Relaxed structures from a DFT study of these cases:
- an O vacancy with added 2 H near the interface of monoclinic HfO2(001) on amorphous SiO2
- an O vacancy near the interface of monoclinic HfO2(001) on amorphous SiO2

They can include metastable forms and reference structures, such as a clean host or a free molecule. Learned potentials proposed many of the starting structures, and made any amorphous part.

A periodic cell (H2Hf50O177Si39, charge +2), relaxed in r2SCAN:
268
Lattice="11.4649 0 0 0.1224 11.5557 0 0 0 26.6217" pbc="T T T"
O 0.536 4.068 0.02
O 10.487 1.828 0.066
O 2.894 8.629 0.068
O 7.946 8.845 0.105
O 3.446 11.304 0.072
O 1.188 6.722 0.184
O 6.122 4.148 0.275
O 2.783 2.278 0.493
O 9.661 5.279 0.536
O 0.6 9.297 0.479
O 7.452 0.246 0.6
Hf 5.68 11.392 0.64
O 5.483 6.993 0.739
Hf 3.569 6.769 0.9
Hf 10.007 9.009 0.94
Hf 0.78 2.225 1.174
Hf 7.742 4.494 1.193
Hf 4.708 3.18 1.347
Hf 9.126 0.783 1.358
Hf 0.144 5.575 1.546
Hf 2.409 10.085 1.516
O 3.603 4.895 1.738
Hf 6.835 7.99 1.655
O 1.188 0.3 1.753
O 8.293 2.687 1.775
O 5.852 9.722 1.876
O 10.644 7.351 1.988
O 5.475 1.449 2.353
O 7.758 6.159 2.445
O 10.132 10.691 2.379
O 0.922 3.762 2.513
O 3.294 8.346 2.555
O 10.815 1.744 2.706
O 8.623 8.666 2.713
O 6.296 4.031 2.796
O 1.667 6.266 2.821
O 3.852 10.961 2.767
O 3.545 2.845 3.222
O 10.343 5.111 3.221
O 8.141 0.553 3.262
O 1.246 9.724 3.253
O 5.898 7.574 3.489
Hf 7.13 2.284 3.631
Hf 0.333 11.543 3.606
Hf 2.629 4.615 3.663
Hf 9.507 6.959 3.672
Hf 4.837 9.34 3.719
Hf 3.978 1.043 3.997
Hf 10.875 3.344 4.098
Hf 6.326 5.684 4.14
Hf 1.78 7.926 4.099
Hf 8.667 10.301 4.06
O 1.937 0.779 4.392
O 6.656 10.023 4.449
O 8.859 3.026 4.469
O 4.329 5.389 4.473
O 11.232 7.555 4.555
O 5.865 1.3 5.024
O 10.547 10.533 5.028
O 1.31 3.626 5.08
O 8.227 5.916 5.105
O 3.658 8.234 5.159
O 11.144 1.454 5.307
O 4.371 10.713 5.339
O 6.594 3.765 5.357
O 2.068 6.072 5.411
O 8.947 8.375 5.369
O 3.594 2.037 5.906
O 10.502 4.373 5.93
O 1.373 8.969 5.913
O 8.281 11.285 5.922
O 5.976 6.574 6.069
Hf 1.587 1.717 6.235
Hf 8.497 4.022 6.265
Hf 10.861 8.629 6.303
Hf 6.281 10.952 6.268
Hf 3.941 6.356 6.351
Hf 9.912 0.407 6.665
Hf 5.314 2.744 6.676
Hf 0.762 5.069 6.73
Hf 3.118 9.648 6.723
Hf 7.724 7.348 6.752
O 2.133 11.435 7.028
O 8.975 2.217 7.111
O 4.359 4.529 7.146
O 6.711 9.094 7.096
O 11.316 6.856 7.216
O 10.885 10.279 7.634
O 6.202 1.051 7.653
O 1.656 3.359 7.692
O 8.621 5.631 7.755
O 4.024 7.945 7.787
O 0.098 1.298 7.928
O 7.046 3.607 7.942
O 4.794 10.513 7.928
O 2.436 5.927 8.039
O 9.361 8.186 8.038
O 8.838 0.079 8.512
O 2.021 9.297 8.51
O 4.309 2.464 8.566
O 11.159 4.705 8.602
O 6.709 7.001 8.758
Hf 7.901 1.839 8.863
Hf 3.201 4.17 8.89
Hf 5.691 8.79 8.929
Hf 1.082 11.112 8.853
Hf 10.286 6.53 9.043
Hf 4.698 0.59 9.268
Hf 0.114 2.881 9.344
Hf 7.264 5.159 9.267
Hf 9.395 9.841 9.325
Hf 2.52 7.572 9.433
O 2.7 0.268 9.649
O 7.404 9.558 9.689
O 9.589 2.457 9.863
O 5.163 4.845 9.892
O 0.58 7.09 9.908
H 5.377 3.951 10.2
O 11.273 10.093 10.197
O 6.594 0.817 10.259
O 1.964 3.156 10.288
O 4.481 7.652 10.44
O 0.428 0.98 10.528
O 7.255 3.331 10.523
O 5.125 10.198 10.5
O 2.879 5.526 10.647
O 9.734 7.818 10.756
O 4.318 1.623 11.061
O 2.154 8.821 11.114
O 8.976 10.916 11.136
O 11.2 3.918 11.227
Hf 2.292 1.201 11.509
Hf 9.193 3.622 11.572
Hf 7.064 10.439 11.577
Hf 4.57 5.984 11.746
Hf 0.156 8.245 11.7
Hf 6.13 2.111 11.829
Hf 10.752 11.511 11.841
Hf 3.876 9.479 11.935
Hf 1.513 4.563 12.032
O 6.712 5.913 11.993
O 7.424 8.677 12.272
O 3.046 11.148 12.339
O 4.993 3.842 12.479
H 6.832 5.1 12.522
O 1.468 6.832 12.547
Hf 8.534 7.095 12.481
O 10.99 9.8 12.701
O 9.651 1.651 12.79
O 2.534 2.881 12.823
O 7.243 0.653 12.885
O 7.617 3.075 13.036
O 9.344 5.008 13.026
O 3.967 7.686 13.039
O 0.724 0.643 13.111
O 5.485 10.504 13.078
O 10.545 7.096 13.243
O 3.259 5.39 13.313
Si 3.988 3.065 13.544
O 4.79 1.569 13.593
Si 2.654 6.876 13.645
Si 8.273 1.704 13.662
O 0.447 4.746 13.659
Si 10.582 5.582 13.971
Si 5.056 0.021 14.262
O 1.592 9.818 14.264
O 8.186 7.024 14.427
Si 0.863 11.309 14.461
O 3.863 3.48 15.05
O 10.803 11.088 15.016
O 2.216 7.401 15.097
O 3.95 10.982 15.074
O 8.211 1.696 15.276
O 6.167 0.245 15.387
O 10.361 5.359 15.553
Si 1.568 8.824 15.569
O 8.935 9.245 15.621
O 1.574 0.431 15.687
Si 8.296 7.752 15.853
O 11.486 8.719 15.988
Si 10.348 9.893 16.037
Si 6.897 1.397 16.249
Si 2.933 11.124 16.316
O 5.992 2.745 16.397
Si 4.594 3.584 16.485
O 6.819 7.831 16.463
O 4.772 5.168 16.722
O 2.437 9.612 16.695
O 9.164 7.01 17.021
Si 10.319 5.883 17.098
O 3.535 2.979 17.528
O 0.283 6.53 17.49
O 10.289 10.516 17.503
O 3.473 0.338 17.551
O 7.208 0.806 17.711
O 4.607 7.717 17.656
Si 6.11 8.336 17.812
O 6.344 9.925 17.839
Si 4.267 6.146 17.924
O 2.701 5.972 18.174
O 10.052 4.758 18.266
Si 3.105 1.689 18.391
O 1.53 1.655 18.708
Si 7.044 11.092 18.719
Si 1.274 6.404 18.764
Si 10.087 10.656 19.094
O 5.108 5.638 19.203
O 6.684 7.745 19.22
O 8.483 10.702 19.366
O 1.393 7.801 19.544
O 10.731 0.434 19.559
O 4.012 1.734 19.705
Si 10.765 4.444 19.73
O 0.685 5.281 19.76
Si 0.424 1.503 19.895
O 10.784 9.412 19.865
O 5.95 11.364 19.869
O 11.111 2.901 19.993
Si 6.208 6.447 20.061
O 7.466 5.5 20.353
O 1.838 10.195 20.443
Si 0.769 8.966 20.451
Si 4.851 0.784 20.701
O 9.856 4.882 20.994
O 1.233 1.059 21.25
O 5.899 1.698 21.509
O 5.48 6.812 21.472
O 3.712 0.008 21.588
Si 8.379 5.022 21.597
Si 2.226 11.274 21.607
O 5.252 4.177 21.952
O 0.588 8.495 21.999
O 7.785 3.597 22.159
Si 6.285 2.996 22.363
Si 5.046 5.676 22.539
O 8.327 6.172 22.763
O 1.729 10.614 23.029
O 3.547 5.797 23.068
Si 0.767 9.322 23.376
O 6.072 2.481 23.897
O 5.992 5.791 23.853
O 10.789 9.776 23.936
Si 7.377 6.565 24.028
O 10.134 0.673 24.294
O 1.689 4.704 24.333
O 7.1 8.129 24.278
O 11.247 2.964 24.377
Si 3.213 5.158 24.523
O 8.285 10.383 24.476
O 3.537 1.401 24.561
O 1.352 8.378 24.559
O 10.671 5.468 24.742
Si 9.816 10.738 24.769
Si 4.807 2.414 24.873
O 4.108 3.86 24.924
Si 0.32 4.345 25.028
Si 11.091 1.593 25.164
Si 7.277 9.395 25.278
O 8.104 5.991 25.379
O 1.125 1.06 25.658
O 3.467 6.206 25.675
O 5.942 10.182 25.699
Si 9.671 6.186 25.777
Si 2.762 1.073 25.947
O 10.13 7.697 25.995
Si 1.396 8.202 26.155
O 5.211 1.807 26.351
O 9.978 10.755 26.396

A periodic cell (H2Hf50O177Si39, charge +2), relaxed in r2SCAN:
268
Lattice="11.4649 0 0 0.1224 11.5557 0 0 0 26.6217" pbc="T T T"
O 0.532 4.079 0.027
O 10.477 1.841 0.077
O 2.89 8.638 0.066
O 7.939 8.851 0.107
O 3.434 11.313 0.073
O 1.188 6.73 0.194
O 6.117 4.153 0.275
O 2.773 2.287 0.492
O 9.65 5.288 0.538
O 0.593 9.304 0.482
O 7.443 0.252 0.612
Hf 5.67 11.398 0.641
O 5.488 6.999 0.723
Hf 3.574 6.779 0.888
Hf 9.999 9.017 0.945
Hf 0.771 2.233 1.183
Hf 7.734 4.5 1.197
Hf 4.699 3.187 1.345
Hf 9.119 0.791 1.369
Hf 2.398 10.091 1.517
Hf 0.135 5.583 1.553
O 3.599 4.911 1.742
Hf 6.829 7.996 1.657
O 1.179 0.308 1.759
O 8.286 2.695 1.784
O 5.837 9.723 1.871
O 10.638 7.36 1.996
O 5.465 1.458 2.352
O 10.122 10.697 2.386
O 0.91 3.769 2.522
O 7.75 6.164 2.452
O 3.281 8.348 2.55
O 10.807 1.752 2.717
O 8.614 8.672 2.714
O 6.282 4.037 2.796
O 1.649 6.265 2.841
O 3.841 10.966 2.765
O 3.526 2.849 3.208
O 10.331 5.117 3.226
O 8.137 0.564 3.276
O 1.235 9.729 3.254
O 5.879 7.573 3.482
Hf 7.124 2.296 3.638
Hf 0.328 11.553 3.615
Hf 2.62 4.618 3.666
Hf 9.496 6.965 3.678
Hf 4.824 9.343 3.715
Hf 3.965 1.052 3.993
Hf 10.865 3.354 4.11
Hf 6.314 5.685 4.142
Hf 1.768 7.932 4.1
Hf 8.658 10.306 4.065
O 1.926 0.791 4.397
O 6.647 10.032 4.439
O 8.855 3.038 4.479
O 4.316 5.376 4.49
O 11.222 7.55 4.568
O 5.854 1.304 5.021
O 10.54 10.54 5.034
O 1.302 3.638 5.094
O 8.216 5.919 5.114
O 3.642 8.239 5.153
O 11.136 1.464 5.319
O 4.359 10.721 5.332
O 6.59 3.767 5.354
O 2.058 6.078 5.437
O 8.937 8.38 5.368
O 3.58 2.064 5.889
O 1.356 8.985 5.905
O 8.275 11.28 5.938
O 10.502 4.383 5.952
O 5.96 6.578 6.054
Hf 1.581 1.741 6.247
Hf 8.492 4.032 6.281
Hf 10.845 8.646 6.296
Hf 6.271 10.95 6.264
Hf 3.932 6.352 6.363
Hf 9.901 0.423 6.675
Hf 5.31 2.731 6.67
Hf 3.101 9.663 6.707
Hf 0.773 5.065 6.759
Hf 7.702 7.34 6.756
O 2.125 11.456 7.026
O 8.956 2.221 7.119
O 6.689 9.093 7.076
O 4.402 4.542 7.19
O 11.318 6.875 7.247
O 6.197 1.041 7.647
O 10.87 10.286 7.636
O 1.658 3.382 7.724
O 8.591 5.625 7.788
O 3.993 7.961 7.766
O 0.089 1.323 7.935
O 7.005 3.586 7.924
O 4.774 10.509 7.92
O 9.343 8.194 8.033
O 2.455 5.911 8.067
O 4.279 2.428 8.54
O 1.993 9.315 8.491
O 8.864 0.101 8.551
O 11.107 4.725 8.631
O 6.649 7.003 8.691
Hf 1.066 11.137 8.847
Hf 7.882 1.838 8.879
Hf 5.668 8.785 8.911
Hf 3.292 4.169 8.952
Hf 10.269 6.553 9.009
Hf 4.685 0.572 9.264
Hf 7.061 5.116 9.259
Hf 9.39 9.843 9.33
Hf 0.117 2.9 9.366
Hf 2.491 7.598 9.395
O 7.392 9.567 9.648
O 2.682 0.242 9.657
O 9.577 2.52 9.863
O 0.553 7.128 9.88
O 5.156 4.968 9.981
O 6.57 0.774 10.247
O 11.269 10.13 10.203
O 1.96 3.158 10.314
O 4.417 7.661 10.425
O 0.407 1.004 10.531
O 7.265 3.256 10.495
O 5.118 10.172 10.502
O 2.769 5.527 10.667
O 8.517 5.537 10.682
O 9.768 7.895 10.751
O 4.287 1.602 11.048
O 2.138 8.834 11.099
O 8.951 10.846 11.176
O 11.154 3.951 11.252
Hf 2.283 1.174 11.513
Hf 9.125 3.622 11.615
Hf 4.43 5.903 11.646
Hf 7.044 10.35 11.571
Hf 0.194 8.279 11.689
Hf 6.091 2.131 11.775
Hf 10.731 11.516 11.835
Hf 3.873 9.443 11.937
Hf 1.466 4.522 12.079
O 7.309 8.457 12.104
O 3.052 11.123 12.347
Hf 8.667 7.038 12.389
O 4.951 3.824 12.48
O 1.45 6.83 12.546
O 10.983 9.808 12.703
O 9.605 1.674 12.755
O 2.506 2.839 12.845
O 7.202 0.636 12.85
O 7.57 3.063 13.032
O 3.943 7.656 13.034
O 0.708 0.63 13.095
O 9.326 4.994 13.119
H 6.306 5.58 13.111
O 5.499 10.436 13.087
O 10.573 7.077 13.22
O 3.199 5.353 13.314
H 6.263 6.328 13.255
Si 3.97 3.025 13.549
O 4.767 1.529 13.581
Si 8.22 1.682 13.636
Si 2.635 6.855 13.646
O 0.433 4.723 13.715
Si 10.58 5.575 14.018
Si 5.174 11.542 14.244
O 1.579 9.8 14.252
O 8.224 7.093 14.357
Si 0.861 11.297 14.446
O 10.803 11.101 15.012
O 3.85 3.443 15.053
O 2.19 7.382 15.098
O 3.955 10.928 15.064
O 8.191 1.668 15.252
O 6.154 0.219 15.378
O 10.383 5.403 15.601
Si 1.545 8.809 15.56
O 8.911 9.292 15.618
O 1.591 0.424 15.656
Si 8.29 7.784 15.804
O 11.456 8.716 15.961
Si 10.338 9.911 16.032
Si 6.886 1.369 16.238
Si 2.933 11.102 16.297
O 5.984 2.719 16.397
O 6.8 7.832 16.398
Si 4.586 3.559 16.484
O 4.759 5.146 16.709
O 2.408 9.601 16.688
O 9.14 7.055 17.002
Si 10.305 5.943 17.135
O 3.473 0.322 17.529
O 3.529 2.966 17.534
O 0.258 6.603 17.547
O 10.307 10.528 17.501
O 4.609 7.692 17.634
O 7.206 0.777 17.698
Si 6.115 8.306 17.776
O 6.351 9.894 17.838
Si 4.256 6.126 17.911
O 2.686 5.969 18.16
O 10.037 4.808 18.292
Si 3.102 1.664 18.381
O 1.528 1.626 18.702
Si 7.048 11.066 18.713
Si 1.28 6.42 18.789
Si 10.096 10.65 19.093
O 5.097 5.612 19.189
O 6.702 7.693 19.17
O 8.49 10.682 19.358
O 10.726 0.43 19.578
O 1.441 7.801 19.589
O 4.015 1.705 19.692
Si 10.766 4.455 19.739
O 0.689 5.289 19.774
O 10.805 9.401 19.847
Si 0.424 1.503 19.893
O 5.956 11.342 19.867
O 11.116 2.907 19.965
Si 6.209 6.417 20.036
O 7.464 5.47 20.345
Si 0.784 8.975 20.461
O 1.843 10.212 20.453
Si 4.86 0.77 20.696
O 9.859 4.871 21.013
O 1.237 1.075 21.253
O 5.482 6.799 21.445
O 5.909 1.696 21.49
O 3.719 0.013 21.598
Si 8.376 5.014 21.6
Si 2.23 11.29 21.617
O 5.25 4.171 21.948
O 0.582 8.516 22.009
O 7.783 3.593 22.173
Si 6.282 2.989 22.358
Si 5.044 5.674 22.524
O 8.318 6.178 22.752
O 1.73 10.632 23.039
O 3.545 5.796 23.055
Si 0.765 9.341 23.386
O 5.986 5.802 23.84
O 6.057 2.467 23.888
O 10.789 9.796 23.948
Si 7.372 6.573 24.02
O 10.117 0.69 24.305
O 1.686 4.709 24.334
O 7.095 8.137 24.275
O 11.239 2.976 24.385
Si 3.212 5.163 24.513
O 8.28 10.389 24.48
O 3.521 1.408 24.562
O 1.345 8.387 24.564
O 10.672 5.48 24.747
Si 9.808 10.752 24.778
Si 4.796 2.415 24.869
O 4.108 3.866 24.918
Si 0.319 4.355 25.034
Si 11.079 1.605 25.174
Si 7.271 9.401 25.279
O 8.101 5.998 25.368
O 1.111 1.065 25.664
O 3.464 6.215 25.663
O 5.937 10.19 25.699
Si 9.665 6.194 25.778
Si 2.749 1.081 25.949
O 10.125 7.705 26.001
Si 1.39 8.208 26.16
O 5.201 1.812 26.348
O 9.969 10.766 26.405

A periodic cell (H2Hf50O177Si39), relaxed in r2SCAN:
268
Lattice="11.4649 0 0 0.1224 11.5557 0 0 0 26.6217" pbc="T T T"
O 0.524 4.065 0.04
O 10.481 1.822 0.089
O 2.873 8.626 0.085
O 7.928 8.838 0.112
O 3.436 11.302 0.078
O 1.16 6.718 0.191
O 6.124 4.147 0.279
O 2.764 2.277 0.498
O 9.646 5.278 0.538
O 0.579 9.296 0.499
O 7.44 0.238 0.613
O 5.45 6.996 0.746
Hf 5.664 11.394 0.681
Hf 3.54 6.766 0.946
Hf 9.986 9.007 0.968
Hf 0.767 2.217 1.21
Hf 7.735 4.483 1.214
Hf 9.11 0.779 1.391
Hf 4.707 3.179 1.372
Hf 2.394 10.083 1.542
Hf 0.127 5.569 1.576
O 3.594 4.883 1.741
Hf 6.813 7.978 1.671
O 1.178 0.298 1.764
O 8.29 2.68 1.785
O 5.836 9.714 1.876
O 10.626 7.344 1.992
O 5.461 1.434 2.35
O 7.737 6.151 2.445
O 10.118 10.679 2.388
O 0.905 3.756 2.533
O 3.279 8.34 2.561
O 10.802 1.734 2.728
O 8.605 8.657 2.713
O 6.279 4.012 2.798
O 1.669 6.259 2.817
O 3.845 10.956 2.766
O 3.533 2.84 3.223
O 10.328 5.106 3.229
O 8.132 0.551 3.275
O 1.236 9.722 3.266
O 5.878 7.569 3.487
Hf 0.324 11.545 3.646
Hf 7.124 2.284 3.667
Hf 2.608 4.603 3.694
Hf 9.486 6.957 3.697
Hf 4.823 9.338 3.74
Hf 3.957 1.039 4.021
Hf 10.855 3.339 4.143
Hf 1.763 7.918 4.126
Hf 8.657 10.292 4.087
Hf 6.305 5.673 4.156
O 1.923 0.776 4.399
O 6.643 10.024 4.438
O 8.845 3.025 4.481
O 4.308 5.375 4.468
O 11.218 7.539 4.558
O 5.852 1.301 5.021
O 10.539 10.536 5.038
O 1.302 3.62 5.095
O 8.21 5.913 5.095
O 3.639 8.232 5.157
O 11.137 1.453 5.33
O 4.358 10.71 5.338
O 6.585 3.764 5.358
O 2.051 6.063 5.419
O 8.94 8.375 5.355
O 3.579 2.029 5.901
O 1.351 8.953 5.918
O 8.27 11.28 5.923
O 10.49 4.363 5.951
O 5.945 6.571 6.037
Hf 1.575 1.724 6.284
Hf 8.474 4.027 6.315
Hf 10.839 8.6 6.335
Hf 6.265 10.946 6.283
Hf 3.916 6.34 6.376
Hf 9.898 0.394 6.705
Hf 5.303 2.732 6.703
Hf 3.093 9.634 6.744
Hf 0.76 5.048 6.792
Hf 7.689 7.334 6.76
O 2.123 11.427 7.031
O 8.962 2.212 7.115
O 4.366 4.523 7.144
O 6.696 9.106 7.073
O 11.301 6.841 7.237
O 6.194 1.026 7.647
O 10.871 10.25 7.642
O 1.635 3.338 7.713
O 8.568 5.625 7.741
O 3.993 7.931 7.773
O 0.087 1.274 7.945
O 7.001 3.581 7.945
O 4.767 10.501 7.922
O 9.33 8.173 8.013
O 2.435 5.896 8.052
O 8.826 0.064 8.526
O 4.273 2.425 8.54
O 2.003 9.281 8.511
O 11.121 4.693 8.621
O 6.658 7.02 8.639
Hf 7.904 1.843 8.888
Hf 5.658 8.793 8.927
Hf 1.078 11.097 8.873
Hf 3.326 4.209 8.997
Hf 10.207 6.51 9.073
Hf 4.686 0.581 9.274
Hf 7.089 5.168 9.326
Hf 0.149 2.886 9.369
Hf 9.375 9.793 9.358
Hf 2.494 7.529 9.474
O 2.689 0.249 9.659
O 7.377 9.536 9.699
O 9.616 2.436 9.859
O 5.105 4.895 9.863
O 0.52 7.076 9.912
O 6.583 0.813 10.244
O 11.254 10.118 10.204
O 2.006 3.183 10.307
O 8.879 5.387 10.424
O 4.466 7.717 10.413
O 0.443 0.987 10.543
O 7.305 3.29 10.51
O 5.118 10.223 10.498
O 2.844 5.608 10.664
O 9.675 7.916 10.689
H 6.698 6.175 11.047
O 4.303 1.604 11.059
O 2.099 8.817 11.103
O 11.226 3.883 11.25
O 8.954 10.905 11.153
Hf 2.297 1.212 11.527
Hf 9.196 3.62 11.576
Hf 7.034 10.442 11.58
Hf 4.791 5.945 11.659
Hf 11.541 8.226 11.697
Hf 6.114 2.177 11.775
Hf 10.743 11.513 11.831
Hf 3.831 9.465 11.9
Hf 1.546 4.602 12.038
O 7.415 8.669 12.304
O 3.009 11.146 12.349
O 5.003 3.855 12.45
Hf 8.307 6.974 12.509
O 1.422 6.856 12.577
O 10.996 9.812 12.712
O 9.627 1.644 12.774
O 2.536 2.894 12.841
O 7.2 0.646 12.863
O 7.588 3.052 13.024
H 6.31 6.252 12.951
O 3.943 7.748 13.017
O 0.69 0.664 13.134
O 9.287 4.913 13.129
O 10.426 7.037 13.13
O 5.45 10.508 13.072
O 3.273 5.391 13.287
Si 3.997 3.123 13.53
O 4.779 1.605 13.593
Si 8.238 1.689 13.626
Si 2.686 6.88 13.593
O 0.431 4.76 13.655
Si 10.549 5.567 13.947
Si 5.027 0.052 14.227
O 1.585 9.836 14.268
O 8.212 7.034 14.476
Si 0.836 11.311 14.462
O 3.892 3.518 15.049
O 10.781 11.074 15.034
O 2.241 7.397 15.071
O 3.921 11.035 15.068
O 8.199 1.67 15.25
O 6.133 0.241 15.379
Si 1.579 8.805 15.535
O 10.388 5.411 15.559
O 1.529 0.426 15.713
O 8.92 9.251 15.712
Si 8.292 7.749 15.895
O 11.489 8.687 15.957
Si 10.365 9.871 16.049
Si 6.891 1.382 16.219
Si 2.904 11.12 16.303
O 6 2.735 16.42
Si 4.607 3.58 16.482
O 6.809 7.817 16.501
O 2.433 9.598 16.68
O 4.793 5.153 16.779
Si 10.32 5.891 17.102
O 9.143 6.997 17.075
O 3.533 2.961 17.51
O 0.262 6.559 17.539
O 10.373 10.483 17.529
O 3.43 0.311 17.568
O 7.219 0.788 17.686
O 4.586 7.711 17.684
Si 6.088 8.333 17.831
Si 4.251 6.139 17.947
O 6.317 9.922 17.858
O 2.683 5.959 18.186
O 10.066 4.743 18.264
Si 3.093 1.681 18.377
O 1.52 1.683 18.722
Si 7.051 11.092 18.703
Si 1.266 6.403 18.789
Si 10.105 10.644 19.1
O 5.062 5.656 19.258
O 6.653 7.759 19.253
O 8.495 10.688 19.341
O 10.732 0.43 19.581
O 1.405 7.79 19.588
O 4.006 1.728 19.693
Si 10.756 4.441 19.735
O 0.678 5.275 19.785
Si 0.422 1.507 19.907
O 10.785 9.409 19.907
O 5.98 11.386 19.875
O 11.096 2.899 20.024
Si 6.178 6.462 20.092
O 7.436 5.507 20.363
Si 0.774 8.962 20.479
O 1.842 10.193 20.459
Si 4.855 0.792 20.691
O 9.831 4.888 20.988
O 1.239 1.06 21.258
O 5.882 1.722 21.508
O 5.47 6.829 21.512
O 3.721 0.008 21.582
Si 8.358 5.034 21.602
Si 2.233 11.275 21.616
O 5.231 4.193 21.972
O 0.599 8.495 22.026
O 7.765 3.61 22.171
Si 6.263 3.01 22.378
Si 5.03 5.688 22.573
O 8.309 6.189 22.761
O 1.74 10.618 23.04
O 3.532 5.814 23.098
Si 0.767 9.333 23.4
O 6.053 2.481 23.904
O 5.989 5.792 23.875
O 10.786 9.799 23.933
Si 7.369 6.581 24.039
O 10.111 0.681 24.315
O 1.677 4.692 24.345
O 7.077 8.142 24.283
O 11.232 2.963 24.4
O 8.277 10.376 24.481
O 3.521 1.407 24.573
Si 3.194 5.163 24.553
O 1.34 8.39 24.582
O 10.666 5.469 24.752
Si 9.804 10.74 24.786
Si 4.792 2.416 24.892
O 4.102 3.867 24.923
Si 0.309 4.342 25.054
Si 11.08 1.589 25.19
Si 7.259 9.404 25.297
O 8.105 6.003 25.373
O 1.113 1.04 25.653
O 3.439 6.208 25.703
O 5.93 10.198 25.707
Si 9.667 6.194 25.79
Si 2.746 1.07 25.962
O 10.12 7.707 25.995
Si 1.375 8.201 26.182
O 5.2 1.812 26.361
O 9.968 10.747 26.405
